Relaxed crystal structures

MgBeO2 (I-42d), relaxed in r2SCAN:
{"group": "I-42d", "cell": {"a": 4.294, "c": 7.833}, "sites": [["Mg", "4a", 0, 0, 0], ["Be", "4b", 0, 0, 0.5], ["O", "8d", 0.3073, 0.25, 0.125]]}
